Relaxed structures from a DFT study of the reaction O-SiMe3* + SiH2(NEt2)2 → O-SiH2(NEt2)* + SiMe3(NEt2) (inhibitor's displacement; following O-H* + SiMe3(NMe2) → O-SiMe3* + HNMe2; the grafted Si is bonded to one O of the surface) on α-cristobalite SiO2(101) with 4.9 single silanols per nm²

They can include metastable forms and reference structures, such as a clean host or a free molecule. Learned potentials proposed many of the starting structures, and made any amorphous part.

A slab (C4H27NO64Si33), relaxed in r2SCAN+rVV10 with the first 40 atoms held:
129
Lattice="12.8567 0 0 -2.0524 12.6918 0 0 0 27.5" pbc="T T F"
H 7.08 2.814 6
H 3.353 5.987 6
H -0.375 9.16 6
H 8.755 12.333 6
H 1.73 0.184 6.474
H 10.859 3.357 6.474
H 7.132 6.53 6.474
H 3.405 9.703 6.474
O 5.86 1.102 7.332
O 2.133 4.275 7.332
O 11.262 7.448 7.332
O 7.535 10.621 7.332
Si 6.589 2.542 7.355
Si 2.862 5.715 7.355
Si -0.866 8.888 7.355
Si 8.264 12.061 7.355
Si 2.254 0.294 7.843
O 9.266 0.518 7.774
Si 11.383 3.467 7.843
O 5.539 3.691 7.774
Si 7.656 6.64 7.843
O 1.812 6.864 7.774
Si 3.929 9.813 7.843
O 10.942 10.037 7.774
O 0 2.816 7.898
O 9.129 5.989 7.898
O 5.402 9.162 7.898
O 1.675 12.335 7.898
Si 5.232 0.017 8.345
O 2.383 1.84 8.29
Si 1.505 3.19 8.345
O 11.512 5.013 8.29
Si 10.634 6.363 8.345
O 7.785 8.186 8.29
Si 6.907 9.536 8.345
O 4.058 11.358 8.29
O 7.806 2.577 8.414
O 4.078 5.75 8.414
O 0.351 8.923 8.414
O 9.48 12.096 8.414
Si 10.774 11.238 8.849
Si 9.107 1.719 8.853
O 10.408 2.676 8.863
Si 5.378 4.893 8.853
O 6.681 5.848 8.864
Si 1.65 8.066 8.855
O 2.954 9.019 8.864
O -0.774 12.187 8.866
O 5.254 0.635 9.839
O 1.535 3.82 9.828
O 10.671 7.005 9.823
O 6.932 10.173 9.825
O 10.516 10.664 10.335
O 8.928 1.152 10.354
O 5.191 4.328 10.355
O 1.456 7.505 10.359
O 0.117 2.108 11.232
O 9.224 5.311 11.209
O 5.486 8.497 11.234
Si 4.613 0.372 11.297
Si 0.876 3.539 11.268
Si 10.001 6.732 11.258
Si 6.272 9.916 11.269
O 1.767 11.65 11.25
O -0.162 4.728 11.611
O 8.972 7.923 11.604
O 5.256 11.117 11.618
O 3.601 1.583 11.653
Si 9.409 1.352 11.889
Si 5.676 4.53 11.888
Si 1.925 7.687 11.899
Si 11.041 10.823 11.855
O -0.345 10.173 11.971
O 10.881 0.736 12.125
O 7.151 3.922 12.121
O 3.405 7.091 12.127
O 9.531 2.916 12.278
O 5.782 6.092 12.285
O 2.013 9.24 12.337
Si 1.164 10.616 12.344
O -1.668 12.376 12.279
O 5.77 0.374 12.425
Si 12.434 1.08 12.373
O 2.034 3.566 12.396
Si 8.697 4.293 12.362
O 11.159 6.736 12.389
Si 4.949 7.471 12.374
O 7.438 9.918 12.389
Si -0.383 5.863 12.745
O 8.354 0.58 12.831
Si 3.368 2.732 12.77
O 4.635 3.734 12.836
O 0.891 6.855 12.829
Si 8.747 9.043 12.754
O 10.027 10.03 12.836
Si 5.063 12.232 12.784
O -0.195 1.777 13.831
O 8.915 5.011 13.813
O 5.139 8.176 13.835
O 1.249 11.349 13.77
H 0.699 1.707 14.193
O 3.021 2.083 14.222
H 9.81 4.948 14.172
O -0.724 5.146 14.17
H 6.042 8.193 14.179
O 8.409 8.312 14.168
H 4.798 10.568 14.242
O 4.919 11.524 14.232
H -0.383 4.254 14.303
H 8.701 7.399 14.269
H -0.649 8.903 14.457
H 3.624 1.429 14.59
H -1.001 7.481 15.435
H 1.421 7.789 15.36
Si 0.926 11.19 15.382
C -0.601 8.496 15.472
H -0.534 11.363 15.536
H 3.389 8.901 15.92
C 0.819 8.447 16.003
H 1.668 12.309 16.013
H -1.253 9.095 16.108
N 1.476 9.751 16.09
H 3.366 10.618 16.3
C 2.875 9.666 16.52
H 0.807 7.983 16.996
C 3.036 9.359 18.003
H 2.599 8.395 18.267
H 4.094 9.326 18.269
H 2.552 10.13 18.605

A slab (C4H27NO64Si33), relaxed in r2SCAN+rVV10 with the first 40 atoms held:
129
Lattice="12.8567 0 0 -2.0524 12.6918 0 0 0 27.5" pbc="T T F"
H 7.08 2.814 6
H 3.353 5.987 6
H -0.375 9.16 6
H 8.755 12.333 6
H 1.73 0.184 6.474
H 10.859 3.357 6.474
H 7.132 6.53 6.474
H 3.405 9.703 6.474
O 5.86 1.102 7.332
O 2.133 4.275 7.332
O 11.262 7.448 7.332
O 7.535 10.621 7.332
Si 6.589 2.542 7.355
Si 2.862 5.715 7.355
Si -0.866 8.888 7.355
Si 8.264 12.061 7.355
Si 2.254 0.294 7.843
O 9.266 0.518 7.774
Si 11.383 3.467 7.843
O 5.539 3.691 7.774
Si 7.656 6.64 7.843
O 1.812 6.864 7.774
Si 3.929 9.813 7.843
O 10.942 10.037 7.774
O 0 2.816 7.898
O 9.129 5.989 7.898
O 5.402 9.162 7.898
O 1.675 12.335 7.898
Si 5.232 0.017 8.345
O 2.383 1.84 8.29
Si 1.505 3.19 8.345
O 11.512 5.013 8.29
Si 10.634 6.363 8.345
O 7.785 8.186 8.29
Si 6.907 9.536 8.345
O 4.058 11.358 8.29
O 7.806 2.577 8.414
O 4.078 5.75 8.414
O 0.351 8.923 8.414
O 9.48 12.096 8.414
Si 10.775 11.238 8.849
Si 9.109 1.72 8.853
O 10.408 2.679 8.863
Si 5.377 4.891 8.859
O 6.68 5.846 8.864
Si 1.65 8.065 8.854
O 2.953 9.02 8.865
O -0.774 12.188 8.866
O 5.233 0.631 9.844
O 1.521 3.857 9.806
O 10.666 7.007 9.822
O 6.945 10.171 9.823
O 10.535 10.667 10.341
O 8.949 1.152 10.357
O 5.187 4.331 10.366
O 1.453 7.5 10.357
O 0.14 2.139 11.229
Si 0.872 3.585 11.249
O 9.198 5.341 11.22
O 5.476 8.505 11.227
Si 4.607 0.392 11.316
Si 9.989 6.754 11.257
Si 6.267 9.921 11.258
O 1.751 11.674 11.301
O -0.184 4.758 11.595
O 8.97 7.959 11.592
O 5.257 11.136 11.577
O 3.603 1.601 11.69
Si 9.424 1.372 11.891
Si 5.661 4.533 11.905
Si 1.919 7.687 11.897
Si 11.038 10.847 11.866
O -0.354 10.192 12.03
O 7.138 3.932 12.142
O 3.399 7.095 12.129
O 10.902 0.783 12.159
O 9.522 2.94 12.269
O 2.057 3.656 12.337
O 5.772 6.1 12.292
O 2.016 9.245 12.316
O -1.661 12.404 12.269
O 5.785 0.38 12.425
Si 12.461 1.12 12.381
Si 8.684 4.312 12.37
O 11.143 6.761 12.391
Si 4.942 7.481 12.372
O 7.419 9.932 12.392
Si 1.165 10.613 12.373
Si -0.4 5.884 12.741
Si 8.736 9.068 12.749
O 8.369 0.587 12.825
Si 3.334 2.767 12.79
O 0.877 6.872 12.831
O 10.004 10.07 12.841
Si 5.082 12.236 12.758
O 4.63 3.739 12.867
O -0.121 1.815 13.831
O 8.913 5.019 13.825
O 5.14 8.203 13.824
O 1.293 11.284 13.832
H 0.818 1.878 14.081
O 2.849 2.167 14.206
H 9.82 4.974 14.161
O -0.751 5.16 14.159
H 6.043 8.198 14.171
O 8.399 8.327 14.16
H 4.878 10.526 14.171
O 4.965 11.486 14.189
H -0.392 4.277 14.301
H 8.706 7.419 14.264
H 3.256 1.418 14.728
H 5.635 1.574 14.806
Si 0.72 11.485 15.345
H -0.747 11.699 15.329
H 3.3 12.012 15.748
C 5.681 1.422 15.886
N 3.479 0.237 15.995
H 1.083 10.275 16.122
H 6.732 1.329 16.164
C 4.927 0.166 16.292
H 5.282 2.316 16.371
H 1.725 1.227 16.546
C 2.69 0.979 16.998
H 3.193 1.932 17.185
H 3.024 12.653 17.359
H -0.172 12.015 18.142
C 2.462 0.233 18.306
H 1.349 12.644 18.783
H 1.908 0.86 19.007

A slab (C4H27NO64Si33), relaxed in r2SCAN+rVV10 with the first 40 atoms held:
129
Lattice="12.8567 0 0 -2.0524 12.6918 0 0 0 27.5" pbc="T T F"
H 7.08 2.814 6
H 3.353 5.987 6
H -0.375 9.16 6
H 8.755 12.333 6
H 1.73 0.184 6.474
H 10.859 3.357 6.474
H 7.132 6.53 6.474
H 3.405 9.703 6.474
O 5.86 1.102 7.332
O 2.133 4.275 7.332
O 11.262 7.448 7.332
O 7.535 10.621 7.332
Si 6.589 2.542 7.355
Si 2.862 5.715 7.355
Si -0.866 8.888 7.355
Si 8.264 12.061 7.355
Si 2.254 0.294 7.843
O 9.266 0.518 7.774
Si 11.383 3.467 7.843
O 5.539 3.691 7.774
Si 7.656 6.64 7.843
O 1.812 6.864 7.774
Si 3.929 9.813 7.843
O 10.942 10.037 7.774
O 0 2.816 7.898
O 9.129 5.989 7.898
O 5.402 9.162 7.898
O 1.675 12.335 7.898
Si 5.232 0.017 8.345
O 2.383 1.84 8.29
Si 1.505 3.19 8.345
O 11.512 5.013 8.29
Si 10.634 6.363 8.345
O 7.785 8.186 8.29
Si 6.907 9.536 8.345
O 4.058 11.358 8.29
O 7.806 2.577 8.414
O 4.078 5.75 8.414
O 0.351 8.923 8.414
O 9.48 12.096 8.414
Si 10.775 11.238 8.849
Si 9.109 1.72 8.853
O 10.408 2.678 8.863
Si 5.377 4.892 8.858
O 6.68 5.846 8.864
Si 1.65 8.065 8.854
O 2.953 9.02 8.865
O -0.773 12.187 8.866
O 5.233 0.629 9.845
O 1.523 3.856 9.806
O 10.669 7.009 9.821
O 6.945 10.171 9.823
O 10.531 10.668 10.34
O 8.948 1.155 10.358
O 5.186 4.331 10.365
O 1.451 7.5 10.356
O 0.146 2.132 11.226
Si 0.876 3.58 11.249
O 9.202 5.336 11.21
O 5.477 8.502 11.225
Si 4.609 0.389 11.317
Si 9.991 6.75 11.255
Si 6.268 9.918 11.259
O 1.755 11.669 11.304
O -0.183 4.75 11.596
O 8.971 7.952 11.591
O 5.259 11.132 11.581
O 3.604 1.596 11.694
Si 9.425 1.373 11.893
Si 5.662 4.531 11.904
Si 1.918 7.684 11.897
Si 11.037 10.844 11.865
O -0.355 10.188 12.022
O 7.141 3.932 12.138
O 3.4 7.092 12.125
O 10.904 0.784 12.157
O 9.523 2.94 12.275
O 2.06 3.651 12.338
O 5.772 6.097 12.292
O 2.014 9.24 12.32
O -1.662 12.399 12.273
O 5.788 0.379 12.426
Si 12.463 1.118 12.38
Si 8.686 4.314 12.365
O 11.145 6.755 12.389
Si 4.942 7.478 12.37
O 7.421 9.926 12.393
Si 1.163 10.609 12.372
Si -0.399 5.877 12.74
Si 8.738 9.061 12.75
O 8.372 0.585 12.827
Si 3.337 2.763 12.793
O 0.879 6.865 12.83
O 10.006 10.064 12.84
Si 5.084 12.234 12.76
O 4.634 3.734 12.867
O -0.12 1.818 13.828
O 8.915 5.035 13.814
O 5.138 8.2 13.823
O 1.282 11.279 13.833
H 0.818 1.88 14.08
O 2.854 2.166 14.21
H 9.818 4.982 14.158
O -0.748 5.152 14.158
H 6.039 8.189 14.174
O 8.405 8.318 14.16
H 4.878 10.526 14.174
O 4.965 11.486 14.193
H -0.402 4.262 14.291
H 8.7 7.404 14.253
H 3.255 1.415 14.734
H 5.649 1.533 14.846
Si 0.68 11.487 15.334
H -0.782 11.729 15.29
H 3.257 11.965 15.75
C 5.685 1.363 15.924
N 3.456 0.225 15.997
H 1.005 10.27 16.118
H 6.73 1.235 16.207
C 4.899 0.119 16.305
H 5.305 2.258 16.421
H 1.723 1.252 16.548
C 2.676 0.971 17.005
H 3.203 1.906 17.214
H 2.984 12.587 17.369
H -0.25 12.013 18.112
C 2.415 0.207 18.296
H 1.29 12.577 18.771
H 1.879 0.838 19.008
